Relaxed structures from a DFT study of Au on Ir's site at the 1/2⟨110⟩ edge dislocation in Ir (Fm-3m)

They can include metastable forms and reference structures, such as a clean host or a free molecule. Learned potentials proposed many of the starting structures, and made any amorphous part.

The defect in the dipole's cell (AuIr743), relaxed in PBEsol with the first 502 atoms held:
744
Lattice="42.242 0 0 0.0701 26.5451 2.3458 0 0 9.383" pbc="T T T"
Ir 19.674 1.133 0.743
Ir 16.853 1.278 0.72
Ir 14.026 1.4 0.69
Ir 28.224 7.383 0.734
Ir 30.926 7.353 0.733
Ir 33.63 7.372 0.733
Ir 36.332 7.435 0.734
Ir 25.526 7.457 0.736
Ir 39.026 7.532 0.736
Ir 22.84 7.565 0.741
Ir 41.702 7.654 0.747
Ir 30.897 0.72 0.81
Ir 33.708 0.748 0.805
Ir 28.086 0.762 0.802
Ir 36.507 0.834 0.788
Ir 25.286 0.861 0.784
Ir 22.484 0.992 0.763
Ir 39.303 0.955 0.769
Ir 42.103 1.085 0.75
Ir 20.177 7.7 0.76
Ir 2.107 7.796 0.775
Ir 17.555 7.863 0.803
Ir 4.707 7.96 0.83
Ir 7.276 8.044 0.896
Ir 9.841 8.022 0.949
Ir 12.414 8.031 0.931
Ir 14.977 8.009 0.867
Ir 6.8 3.602 1.431
Ir 9.733 3.622 1.377
Ir 12.665 3.618 1.392
Ir 26.747 3.003 1.547
Ir 23.969 3.109 1.533
Ir 37.836 3.08 1.538
Ir 21.181 3.238 1.515
Ir 40.616 3.198 1.523
Ir 1.162 3.329 1.503
Ir 18.383 3.382 1.49
Ir 3.962 3.468 1.474
Ir 15.565 3.534 1.456
Ir 26.924 9.634 1.507
Ir 29.598 9.582 1.502
Ir 32.273 9.576 1.502
Ir 34.949 9.616 1.505
Ir 24.257 9.728 1.515
Ir 37.622 9.698 1.511
Ir 40.283 9.813 1.522
Ir 0.686 9.95 1.541
Ir 21.604 9.854 1.529
Ir 32.251 16.246 1.454
Ir 27.051 16.293 1.478
Ir 29.657 16.252 1.456
Ir 34.857 16.272 1.474
Ir 24.436 16.409 1.514
Ir 37.472 16.372 1.509
Ir 21.813 16.566 1.547
Ir 29.52 2.937 1.554
Ir 32.292 2.931 1.555
Ir 35.063 2.984 1.55
Ir 18.97 10.005 1.554
Ir 13.737 10.248 1.623
Ir 16.351 10.158 1.589
Ir 19.172 16.71 1.567
Ir 8.284 5.759 2.011
Ir 11.192 5.761 1.983
Ir 14.15 5.728 2.069
Ir 30.959 18.503 2.138
Ir 17.116 5.632 2.23
Ir 5.264 5.703 2.182
Ir 25.824 18.547 2.247
Ir 28.391 18.484 2.179
Ir 33.528 18.474 2.174
Ir 36.094 18.517 2.24
Ir 30.916 5.138 2.314
Ir 25.435 5.249 2.306
Ir 28.178 5.171 2.312
Ir 33.652 5.159 2.313
Ir 36.393 5.227 2.308
Ir 39.138 5.327 2.3
Ir 22.684 5.359 2.296
Ir 41.892 5.447 2.288
Ir 19.923 5.49 2.277
Ir 2.424 5.579 2.26
Ir 28.289 11.823 2.272
Ir 30.942 11.795 2.265
Ir 33.597 11.81 2.27
Ir 25.635 11.898 2.285
Ir 36.253 11.873 2.282
Ir 22.99 12.017 2.301
Ir 38.904 11.98 2.296
Ir 20.355 12.164 2.323
Ir 23.235 18.714 2.306
Ir 20.597 18.867 2.339
Ir 21.048 25.434 2.341
Ir 18.241 25.573 2.321
Ir 17.726 12.317 2.352
Ir 29.523 25.076 2.418
Ir 32.396 25.071 2.42
Ir 35.229 25.132 2.395
Ir 26.69 25.154 2.39
Ir 23.864 25.29 2.364
Ir 38.052 25.254 2.368
Ir 29.635 14.025 3.025
Ir 32.262 14.019 3.023
Ir 27.004 14.073 3.048
Ir 34.894 14.053 3.044
Ir 26.686 0.806 3.139
Ir 35.109 0.785 3.143
Ir 23.885 0.924 3.119
Ir 37.904 0.892 3.124
Ir 40.702 1.019 3.105
Ir 21.08 1.062 3.099
Ir 18.266 1.205 3.077
Ir 15.44 1.345 3.052
Ir 26.874 7.415 3.08
Ir 29.575 7.362 3.079
Ir 32.278 7.357 3.079
Ir 34.981 7.399 3.079
Ir 24.181 7.507 3.083
Ir 37.68 7.48 3.08
Ir 21.505 7.63 3.094
Ir 40.367 7.59 3.086
Ir 0.788 7.722 3.104
Ir 18.86 7.777 3.123
Ir 3.413 7.877 3.145
Ir 37.529 14.145 3.074
Ir 24.372 14.179 3.08
Ir 21.742 14.33 3.109
Ir 19.109 14.479 3.132
Ir 19.435 21.139 3.143
Ir 29.49 0.733 3.153
Ir 32.305 0.725 3.155
Ir 16.264 7.949 3.179
Ir 5.994 8.019 3.209
Ir 13.695 8.034 3.247
Ir 36.879 20.834 3.233
Ir 25.017 20.865 3.222
Ir 22.2 21.005 3.166
Ir 8.557 8.041 3.273
Ir 11.129 8.018 3.297
Ir 28.017 20.781 3.396
Ir 33.872 20.767 3.407
Ir 30.95 20.757 3.455
Ir 8.262 3.624 3.741
Ir 11.193 3.619 3.722
Ir 19.783 3.308 3.849
Ir 2.56 3.398 3.836
Ir 5.374 3.54 3.803
Ir 16.979 3.456 3.82
Ir 14.134 3.597 3.773
Ir 28.261 9.602 3.85
Ir 30.936 9.573 3.847
Ir 33.611 9.59 3.849
Ir 30.954 16.247 3.798
Ir 25.744 16.341 3.842
Ir 28.356 16.264 3.81
Ir 33.552 16.252 3.807
Ir 36.164 16.313 3.837
Ir 30.906 2.926 3.9
Ir 28.134 2.964 3.897
Ir 33.677 2.951 3.899
Ir 36.449 3.028 3.89
Ir 25.36 3.052 3.886
Ir 39.225 3.137 3.877
Ir 22.576 3.172 3.871
Ir 42.009 3.262 3.859
Ir 25.59 9.676 3.856
Ir 36.286 9.652 3.853
Ir 22.928 9.787 3.867
Ir 38.954 9.752 3.861
Ir 20.285 9.927 3.886
Ir 41.608 9.879 3.876
Ir 17.659 10.085 3.916
Ir 38.783 16.446 3.872
Ir 23.126 16.487 3.878
Ir 20.495 16.641 3.904
Ir 17.845 16.773 3.92
Ir 20.944 23.258 3.926
Ir 18.154 23.39 3.906
Ir 15.043 10.213 3.953
Ir 35.338 22.936 3.996
Ir 26.57 22.961 3.989
Ir 23.743 23.113 3.952
Ir 38.165 23.075 3.957
Ir 29.488 22.9 4.053
Ir 32.415 22.896 4.056
Ir 9.744 5.763 4.33
Ir 6.777 5.737 4.43
Ir 12.648 5.752 4.35
Ir 15.676 5.691 4.517
Ir 29.673 18.494 4.498
Ir 32.246 18.492 4.493
Ir 24.061 5.301 4.647
Ir 37.765 5.274 4.65
Ir 21.305 5.423 4.634
Ir 40.514 5.385 4.641
Ir 1.031 5.513 4.623
Ir 3.833 5.646 4.58
Ir 18.526 5.561 4.604
Ir 29.616 11.803 4.613
Ir 32.269 11.797 4.612
Ir 34.925 11.836 4.621
Ir 26.962 11.855 4.624
Ir 37.58 11.921 4.634
Ir 24.311 11.953 4.638
Ir 27.109 18.498 4.558
Ir 34.81 18.48 4.551
Ir 24.535 18.626 4.624
Ir 37.382 18.587 4.618
Ir 29.547 5.148 4.66
Ir 32.284 5.142 4.66
Ir 26.807 5.205 4.655
Ir 35.022 5.188 4.657
Ir 40.225 12.045 4.651
Ir 21.671 12.089 4.657
Ir 19.04 12.241 4.683
Ir 16.41 12.382 4.713
Ir 21.922 18.794 4.672
Ir 19.265 18.933 4.693
Ir 25.277 25.217 4.721
Ir 36.641 25.188 4.726
Ir 39.46 25.323 4.703
Ir 22.454 25.363 4.698
Ir 19.644 25.504 4.677
Ir 16.84 25.638 4.656
Ir 28.104 25.104 4.752
Ir 30.959 25.069 4.769
Ir 33.817 25.09 4.755
Ir 19.675 1.132 5.434
Ir 42.103 1.085 5.442
Ir 16.853 1.279 5.411
Ir 14.027 1.4 5.381
Ir 28.224 7.383 5.425
Ir 30.926 7.353 5.424
Ir 33.63 7.372 5.425
Ir 36.332 7.435 5.425
Ir 25.526 7.457 5.427
Ir 39.026 7.532 5.428
Ir 22.84 7.565 5.433
Ir 41.702 7.653 5.439
Ir 28.32 14.043 5.38
Ir 30.949 14.017 5.367
Ir 33.577 14.03 5.377
Ir 25.687 14.118 5.41
Ir 36.212 14.091 5.404
Ir 38.845 14.211 5.434
Ir 23.057 14.252 5.441
Ir 30.897 0.719 5.501
Ir 33.708 0.748 5.496
Ir 28.086 0.762 5.494
Ir 36.507 0.834 5.479
Ir 25.286 0.861 5.475
Ir 22.484 0.992 5.455
Ir 39.303 0.955 5.46
Ir 20.177 7.7 5.451
Ir 2.107 7.796 5.467
Ir 17.555 7.863 5.494
Ir 4.706 7.96 5.521
Ir 20.427 14.406 5.467
Ir 17.789 14.546 5.487
Ir 23.603 20.935 5.532
Ir 38.296 20.897 5.538
Ir 20.814 21.075 5.497
Ir 18.057 21.2 5.483
Ir 7.276 8.044 5.588
Ir 9.841 8.022 5.641
Ir 12.414 8.031 5.622
Ir 14.977 8.009 5.559
Ir 26.485 20.814 5.643
Ir 35.393 20.793 5.664
Ir 29.5 20.763 5.789
Ir 32.4 20.757 5.793
Ir 15.564 3.534 6.148
Ir 6.8 3.602 6.122
Ir 9.733 3.622 6.068
Ir 12.665 3.618 6.084
Ir 32.252 16.246 6.146
Ir 29.657 16.252 6.147
Ir 29.52 2.937 6.245
Ir 32.292 2.931 6.246
Ir 26.747 3.003 6.238
Ir 35.063 2.984 6.241
Ir 23.969 3.109 6.225
Ir 37.836 3.08 6.229
Ir 21.181 3.238 6.207
Ir 40.616 3.198 6.214
Ir 1.162 3.329 6.194
Ir 18.384 3.381 6.181
Ir 3.962 3.468 6.166
Ir 26.924 9.634 6.198
Ir 29.598 9.582 6.194
Ir 32.273 9.576 6.193
Ir 34.949 9.616 6.197
Ir 24.257 9.728 6.206
Ir 37.622 9.698 6.203
Ir 40.283 9.813 6.213
Ir 0.686 9.95 6.232
Ir 21.604 9.854 6.221
Ir 18.97 10.005 6.245
Ir 27.051 16.293 6.17
Ir 34.857 16.272 6.165
Ir 24.436 16.409 6.206
Ir 37.472 16.372 6.201
Ir 21.813 16.566 6.238
Ir 13.737 10.248 6.314
Ir 16.351 10.158 6.28
Ir 19.172 16.71 6.259
Ir 25.15 23.037 6.315
Ir 36.757 23.004 6.319
Ir 22.343 23.187 6.283
Ir 19.548 23.326 6.261
Ir 28.011 22.911 6.367
Ir 30.954 22.9 6.408
Ir 33.889 22.899 6.375
Ir 8.284 5.759 6.702
Ir 11.192 5.761 6.675
Ir 14.15 5.728 6.76
Ir 30.959 18.503 6.829
Ir 17.116 5.632 6.922
Ir 5.264 5.703 6.873
Ir 25.824 18.547 6.938
Ir 28.391 18.484 6.871
Ir 33.528 18.475 6.865
Ir 36.094 18.518 6.931
Ir 30.916 5.138 7.006
Ir 25.435 5.249 6.998
Ir 28.178 5.17 7.004
Ir 33.652 5.159 7.005
Ir 36.393 5.227 7
Ir 39.138 5.327 6.992
Ir 22.684 5.359 6.987
Ir 41.892 5.447 6.98
Ir 19.923 5.49 6.968
Ir 2.424 5.579 6.952
Ir 28.289 11.823 6.963
Ir 30.942 11.795 6.957
Ir 33.597 11.81 6.962
Ir 25.635 11.898 6.976
Ir 36.253 11.873 6.973
Ir 22.99 12.017 6.993
Ir 38.904 11.98 6.988
Ir 20.355 12.164 7.015
Ir 17.726 12.317 7.043
Ir 23.235 18.714 6.997
Ir 20.597 18.867 7.031
Ir 21.048 25.434 7.033
Ir 18.241 25.573 7.013
Ir 29.523 25.076 7.109
Ir 32.396 25.071 7.111
Ir 35.229 25.132 7.087
Ir 26.691 25.154 7.082
Ir 23.864 25.29 7.055
Ir 38.052 25.254 7.06
Ir 15.44 1.345 7.743
Ir 29.635 14.025 7.717
Ir 32.262 14.019 7.715
Ir 27.004 14.073 7.74
Ir 34.894 14.053 7.735
Ir 29.49 0.733 7.845
Ir 32.305 0.726 7.846
Ir 26.686 0.806 7.831
Ir 35.109 0.785 7.834
Ir 23.885 0.924 7.811
Ir 37.904 0.892 7.816
Ir 40.702 1.019 7.797
Ir 21.08 1.062 7.791
Ir 18.266 1.205 7.769
Ir 26.874 7.415 7.772
Ir 29.575 7.362 7.77
Ir 32.278 7.357 7.77
Ir 34.981 7.399 7.771
Ir 24.181 7.507 7.775
Ir 37.68 7.48 7.772
Ir 21.505 7.63 7.786
Ir 40.367 7.59 7.777
Ir 0.788 7.722 7.796
Ir 18.86 7.777 7.815
Ir 3.413 7.877 7.837
Ir 37.529 14.145 7.766
Ir 24.372 14.179 7.771
Ir 21.742 14.33 7.801
Ir 19.109 14.479 7.824
Ir 19.435 21.139 7.835
Ir 16.264 7.949 7.87
Ir 5.994 8.019 7.9
Ir 13.695 8.034 7.938
Ir 36.879 20.834 7.925
Ir 25.017 20.865 7.913
Ir 22.2 21.005 7.857
Ir 8.558 8.041 7.964
Ir 11.129 8.018 7.988
Ir 28.017 20.781 8.088
Ir 30.95 20.757 8.147
Ir 33.872 20.767 8.099
Ir 8.262 3.625 8.433
Ir 11.194 3.619 8.413
Ir 19.783 3.308 8.541
Ir 2.56 3.398 8.527
Ir 5.374 3.54 8.494
Ir 16.979 3.456 8.511
Ir 14.134 3.597 8.465
Ir 28.261 9.602 8.542
Ir 30.935 9.573 8.539
Ir 33.611 9.59 8.54
Ir 25.59 9.676 8.547
Ir 36.286 9.652 8.545
Ir 30.954 16.247 8.49
Ir 25.744 16.341 8.533
Ir 28.356 16.264 8.501
Ir 33.552 16.252 8.499
Ir 36.164 16.312 8.528
Ir 30.906 2.926 8.592
Ir 28.134 2.964 8.589
Ir 33.677 2.951 8.591
Ir 36.449 3.028 8.582
Ir 25.359 3.052 8.578
Ir 39.225 3.137 8.568
Ir 22.576 3.172 8.562
Ir 42.009 3.262 8.551
Ir 22.928 9.787 8.558
Ir 38.954 9.752 8.553
Ir 20.285 9.927 8.577
Ir 41.608 9.879 8.567
Ir 17.659 10.085 8.608
Ir 15.043 10.213 8.644
Ir 38.783 16.446 8.564
Ir 23.126 16.487 8.569
Ir 20.495 16.641 8.596
Ir 17.845 16.773 8.612
Ir 23.743 23.113 8.644
Ir 38.165 23.075 8.649
Ir 20.944 23.258 8.617
Ir 18.154 23.39 8.598
Ir 29.487 22.9 8.744
Ir 32.415 22.896 8.747
Ir 35.338 22.936 8.687
Ir 26.57 22.961 8.68
Ir 9.744 5.764 9.022
Ir 12.648 5.752 9.041
Ir 6.776 5.737 9.122
Ir 15.676 5.691 9.209
Ir 27.109 18.498 9.25
Ir 29.673 18.494 9.189
Ir 32.246 18.492 9.185
Ir 34.81 18.48 9.243
Ir 26.807 5.205 9.347
Ir 35.022 5.188 9.348
Ir 24.061 5.301 9.339
Ir 37.765 5.274 9.342
Ir 21.305 5.423 9.326
Ir 40.515 5.385 9.332
Ir 1.031 5.513 9.315
Ir 3.833 5.646 9.271
Ir 18.526 5.561 9.295
Ir 29.616 11.803 9.304
Ir 32.269 11.797 9.303
Ir 34.925 11.836 9.313
Ir 26.962 11.855 9.315
Ir 37.58 11.921 9.326
Ir 24.311 11.953 9.33
Ir 40.225 12.045 9.342
Ir 21.671 12.089 9.349
Ir 24.535 18.626 9.316
Ir 37.382 18.586 9.31
Ir 16.84 25.638 9.348
Ir 29.547 5.148 9.351
Ir 32.284 5.142 9.352
Ir 19.04 12.241 9.374
Ir 16.41 12.382 9.404
Ir 21.922 18.794 9.363
Ir 19.265 18.933 9.385
Ir 28.104 25.105 9.444
Ir 33.817 25.09 9.447
Ir 25.277 25.217 9.413
Ir 36.641 25.188 9.417
Ir 39.46 25.323 9.395
Ir 22.454 25.363 9.389
Ir 19.644 25.504 9.369
Ir 30.959 25.069 9.461
Ir 28.32 14.043 10.071
Ir 30.949 14.017 10.059
Ir 33.577 14.03 10.068
Ir 25.687 14.118 10.101
Ir 36.212 14.091 10.096
Ir 38.845 14.211 10.126
Ir 23.057 14.252 10.132
Ir 20.427 14.406 10.159
Ir 17.789 14.546 10.179
Ir 23.603 20.935 10.224
Ir 38.296 20.897 10.23
Ir 20.814 21.075 10.189
Ir 18.057 21.2 10.175
Ir 26.485 20.814 10.335
Ir 35.392 20.793 10.356
Ir 29.5 20.763 10.481
Ir 32.401 20.757 10.484
Ir 25.15 23.037 11.006
Ir 36.757 23.004 11.011
Ir 22.343 23.187 10.975
Ir 19.548 23.326 10.952
Ir 28.011 22.911 11.059
Ir 30.954 22.9 11.099
Ir 33.889 22.899 11.067
Ir 2.666 1.221 0.731
Ir 5.488 1.354 0.706
Ir 8.314 1.44 0.677
Ir 11.183 1.45 0.669
Ir 40.094 16.521 1.542
Ir 3.313 10.099 1.57
Ir 5.931 10.221 1.607
Ir 8.541 10.269 1.633
Ir 11.137 10.27 1.637
Ir 0.488 16.662 1.563
Ir 3.142 16.785 1.577
Ir 5.799 16.842 1.575
Ir 16.515 16.828 1.58
Ir 8.509 16.901 1.58
Ir 11.174 16.943 1.589
Ir 13.847 16.907 1.585
Ir 41.544 12.114 2.315
Ir 1.935 12.259 2.34
Ir 38.677 18.672 2.3
Ir 41.314 18.821 2.337
Ir 40.863 25.39 2.347
Ir 1.422 25.524 2.328
Ir 4.219 25.652 2.309
Ir 15.441 25.697 2.3
Ir 7.017 25.752 2.29
Ir 9.826 25.803 2.281
Ir 12.64 25.78 2.284
Ir 4.568 12.391 2.368
Ir 15.094 12.432 2.384
Ir 7.204 12.473 2.398
Ir 9.836 12.498 2.415
Ir 12.463 12.489 2.41
Ir 1.733 18.95 2.352
Ir 17.928 18.993 2.352
Ir 4.385 19.052 2.356
Au 7.129 19.137 2.358
Ir 15.232 19.091 2.356
Ir 9.875 19.167 2.357
Ir 12.54 19.151 2.358
Ir 6.9 1.407 3.034
Ir 12.614 1.439 3.024
Ir 9.743 1.452 3.015
Ir 1.261 1.154 3.087
Ir 4.076 1.29 3.065
Ir 40.16 14.284 3.102
Ir 0.553 14.429 3.126
Ir 3.194 14.559 3.144
Ir 16.466 14.604 3.149
Ir 0.221 21.095 3.147
Ir 2.973 21.213 3.135
Ir 5.698 21.34 3.138
Ir 13.942 21.34 3.126
Ir 16.684 21.253 3.132
Ir 8.49 21.407 3.133
Ir 11.206 21.382 3.122
Ir 5.847 14.653 3.158
Ir 8.506 14.709 3.169
Ir 11.16 14.722 3.172
Ir 13.813 14.687 3.163
Ir 39.7 20.963 3.169
Ir 2.001 10.023 3.9
Ir 4.623 10.169 3.934
Ir 41.411 16.593 3.901
Ir 1.816 16.727 3.917
Ir 4.485 16.841 3.924
Ir 9.827 16.95 3.931
Ir 12.508 16.932 3.934
Ir 15.181 16.872 3.929
Ir 40.962 23.214 3.93
Ir 1.502 23.344 3.911
Ir 4.283 23.461 3.897
Ir 15.375 23.502 3.892
Ir 7.058 23.553 3.884
Ir 9.833 23.596 3.882
Ir 12.606 23.577 3.883
Ir 7.238 10.255 3.968
Ir 9.84 10.273 3.984
Ir 12.435 10.264 3.979
Ir 7.154 16.877 3.957
Ir 5.618 25.708 4.646
Ir 14.041 25.746 4.637
Ir 8.419 25.785 4.63
Ir 11.229 25.796 4.626
Ir 0.619 12.187 4.672
Ir 3.252 12.331 4.699
Ir 5.886 12.439 4.73
Ir 13.777 12.468 4.745
Ir 39.989 18.75 4.668
Ir 0.397 18.888 4.693
Ir 3.077 19.006 4.707
Ir 16.583 19.047 4.7
Ir 5.756 19.095 4.736
Ir 13.89 19.126 4.704
Ir 8.501 19.154 4.737
Ir 11.186 19.165 4.709
Ir 42.265 25.458 4.684
Ir 2.825 25.585 4.662
Ir 8.521 12.491 4.755
Ir 11.148 12.5 4.761
Ir 2.667 1.221 5.421
Ir 5.489 1.353 5.397
Ir 8.314 1.44 5.367
Ir 11.181 1.45 5.36
Ir 41.477 14.357 5.46
Ir 1.873 14.496 5.482
Ir 4.52 14.614 5.497
Ir 7.177 14.69 5.511
Ir 9.833 14.723 5.518
Ir 12.487 14.71 5.515
Ir 15.14 14.651 5.502
Ir 41.086 21.03 5.501
Ir 1.6 21.155 5.485
Ir 4.346 21.266 5.476
Ir 7.094 21.339 5.461
Ir 15.311 21.301 5.474
Ir 9.838 21.384 5.468
Ir 12.572 21.367 5.469
Ir 40.094 16.52 6.234
Ir 16.764 23.45 6.244
Ir 5.672 23.511 6.234
Ir 13.989 23.545 6.232
Ir 8.445 23.581 6.226
Ir 11.219 23.595 6.229
Ir 3.313 10.1 6.262
Ir 5.931 10.222 6.299
Ir 8.54 10.269 6.325
Ir 11.136 10.271 6.33
Ir 0.49 16.663 6.255
Ir 3.145 16.784 6.267
Ir 16.515 16.827 6.271
Ir 5.816 16.877 6.281
Ir 8.495 16.933 6.284
Ir 11.172 16.942 6.28
Ir 13.845 16.907 6.277
Ir 39.564 23.146 6.288
Ir 0.113 23.28 6.266
Ir 2.893 23.405 6.251
Ir 41.544 12.115 7.007
Ir 1.936 12.259 7.031
Ir 38.679 18.671 6.992
Ir 41.311 18.821 7.028
Ir 1.733 18.949 7.044
Ir 17.926 18.994 7.044
Ir 4.424 19.056 7.048
Ir 7.128 19.131 7.049
Ir 15.235 19.091 7.048
Ir 9.835 19.166 7.049
Ir 12.54 19.151 7.049
Ir 40.863 25.39 7.038
Ir 1.423 25.524 7.019
Ir 4.219 25.65 7.001
Ir 7.017 25.746 6.985
Ir 15.441 25.697 6.992
Ir 9.825 25.801 6.973
Ir 12.639 25.78 6.976
Ir 4.568 12.392 7.059
Ir 15.094 12.432 7.075
Ir 7.204 12.479 7.086
Ir 9.835 12.5 7.106
Ir 12.463 12.488 7.101
Ir 6.901 1.406 7.727
Ir 12.612 1.437 7.714
Ir 9.741 1.451 7.706
Ir 1.262 1.153 7.778
Ir 4.077 1.289 7.756
Ir 40.16 14.284 7.794
Ir 0.552 14.428 7.817
Ir 3.194 14.559 7.834
Ir 16.466 14.604 7.841
Ir 0.224 21.095 7.837
Ir 2.974 21.213 7.828
Ir 5.722 21.31 7.815
Ir 13.94 21.339 7.817
Ir 16.683 21.254 7.823
Ir 8.465 21.372 7.81
Ir 11.204 21.382 7.815
Ir 5.847 14.658 7.851
Ir 8.506 14.712 7.861
Ir 11.161 14.721 7.861
Ir 13.813 14.686 7.854
Ir 39.699 20.964 7.861
Ir 2.001 10.022 8.591
Ir 4.622 10.169 8.625
Ir 41.411 16.594 8.592
Ir 1.815 16.727 8.609
Ir 4.478 16.835 8.619
Ir 7.156 16.918 8.632
Ir 9.836 16.943 8.627
Ir 12.509 16.931 8.625
Ir 15.181 16.872 8.62
Ir 40.961 23.214 8.622
Ir 1.505 23.343 8.602
Ir 4.284 23.46 8.586
Ir 15.375 23.502 8.583
Ir 7.058 23.552 8.575
Ir 9.832 23.595 8.572
Ir 12.603 23.576 8.574
Ir 7.238 10.255 8.659
Ir 9.841 10.273 8.675
Ir 12.436 10.263 8.67
Ir 5.618 25.707 9.336
Ir 14.041 25.745 9.328
Ir 8.42 25.785 9.32
Ir 11.233 25.799 9.319
Ir 0.62 12.186 9.364
Ir 3.254 12.335 9.392
Ir 5.886 12.438 9.419
Ir 8.52 12.489 9.446
Ir 13.777 12.467 9.436
Ir 39.989 18.75 9.36
Ir 0.397 18.888 9.382
Ir 3.078 19.006 9.387
Ir 16.584 19.046 9.393
Ir 5.756 19.097 9.361
Ir 13.89 19.127 9.393
Ir 8.5 19.157 9.36
Ir 11.186 19.165 9.389
Ir 42.265 25.457 9.374
Ir 2.822 25.587 9.356
Ir 11.147 12.504 9.453
Ir 7.095 21.381 10.135
Ir 41.477 14.357 10.152
Ir 1.871 14.495 10.172
Ir 4.519 14.613 10.187
Ir 7.177 14.686 10.2
Ir 9.833 14.722 10.208
Ir 12.488 14.709 10.205
Ir 15.14 14.651 10.193
Ir 41.087 21.03 10.192
Ir 1.6 21.155 10.177
Ir 4.357 21.259 10.171
Ir 15.311 21.301 10.165
Ir 9.828 21.378 10.162
Ir 12.571 21.366 10.16
Ir 2.895 23.404 10.939
Ir 16.764 23.45 10.936
Ir 5.67 23.513 10.926
Ir 13.988 23.544 10.923
Ir 8.446 23.584 10.918
Ir 11.218 23.594 10.918
Ir 39.564 23.146 10.98
Ir 0.114 23.28 10.956
